Relaxed structures: R-3m Bi2Te3(0001) on Pnma LaAsTe(001)

2 cells of Bi2Te3(0001) on 1 of LaAsTe(001), with [1-210] along [010]; the film is strained by +3.8% and −4.8% in the plane and +0.8% along its normal. The learned potential PET-MAD placed the film on the substrate, for up to three pairs of terminations. DFT then relaxed up to 6 Å on each side of the interface, with the rest of the substrate held and the rest of the film rigid, and the same atoms of each slab alone.

The interface (10 As, 12 Bi, 10 La and 28 Te atoms), relaxed in r2SCAN+rVV10:
60
Lattice="4.1834 0 0 0 7.8981 0 0 0 69.12" pbc="T T F"
Te 1.048 3.256 6.822
La 3.146 5.448 7.409
As 3.135 0.599 8.044
As 1.047 7.234 8.956
La 1.046 2.127 10.106
Te 3.138 4.531 10.352
Te 3.138 0.729 12.223
La 1.046 6.134 12.169
As 1.046 3.251 13.384
As 3.138 4.647 14.184
Te 1.046 7.169 15.345
La 3.138 1.764 15.399
La 3.138 5.713 17.349
Te 1.046 3.22 17.403
As 3.138 0.698 18.564
As 1.046 7.2 19.364
Te 3.138 4.678 20.525
La 1.046 2.185 20.579
La 1.046 6.134 22.529
Te 3.138 0.729 22.583
As 1.046 3.251 23.745
As 3.138 4.647 24.544
Te 1.046 7.169 25.706
La 3.138 1.764 25.759
Te 1.046 3.266 27.694
La 3.138 5.736 27.742
As 3.139 0.694 28.926
As 1.047 7.236 29.815
La 1.048 2.292 30.762
Te 3.14 4.658 30.874
Te 3.141 1.726 33.47
Te 1.051 5.815 33.468
Bi 1.051 3.279 35.249
Bi 3.143 7.101 35.229
Te 3.142 4.543 37.228
Te 1.05 0.712 37.352
Bi 3.144 2.099 39.355
Bi 1.052 6.048 39.355
Te 1.049 3.458 41.086
Te 3.141 7.407 41.086
Te 1.054 0.659 44.14
Te 3.146 4.608 44.14
Bi 3.148 2.021 45.867
Bi 1.056 5.97 45.867
Te 1.051 3.374 47.92
Te 3.143 7.323 47.92
Bi 1.052 0.782 49.971
Bi 3.144 4.731 49.971
Te 3.141 2.141 51.701
Te 1.049 6.09 51.701
Te 1.054 3.292 54.756
Te 3.146 7.241 54.756
Bi 1.056 0.705 56.483
Bi 3.148 4.654 56.483
Te 3.146 2.14 58.525
Te 1.054 6.09 58.525
Bi 1.057 3.55 60.595
Bi 3.149 7.499 60.595
Te 1.054 0.985 62.31
Te 3.146 4.934 62.31

The strained slab of R-3m Bi2Te3(0001) alone (12 Bi and 18 Te atoms), relaxed in r2SCAN+rVV10:
30
Lattice="4.1834 0 0 0 7.8981 0 0 0 43.2" pbc="T T F"
Te 3.147 1.798 7.21
Te 1.056 5.747 7.21
Bi 1.056 3.181 8.924
Bi 3.148 7.13 8.924
Te 1.052 0.643 10.992
Te 3.144 4.592 10.992
Bi 3.143 2.076 13.035
Bi 1.051 6.025 13.035
Te 1.049 3.435 14.765
Te 3.14 7.384 14.765
Te 1.054 0.636 17.82
Te 3.145 4.586 17.82
Bi 3.147 1.999 19.546
Bi 1.056 5.948 19.546
Te 1.051 3.352 21.599
Te 3.142 7.301 21.599
Bi 1.051 0.76 23.65
Bi 3.143 4.709 23.65
Te 3.14 2.119 25.381
Te 1.049 6.068 25.381
Te 1.054 3.269 28.435
Te 3.145 7.218 28.435
Bi 1.056 0.682 30.162
Bi 3.147 4.631 30.162
Te 3.145 2.118 32.205
Te 1.054 6.067 32.205
Bi 1.056 3.528 34.274
Bi 3.148 7.477 34.274
Te 1.053 0.963 35.99
Te 3.145 4.912 35.99
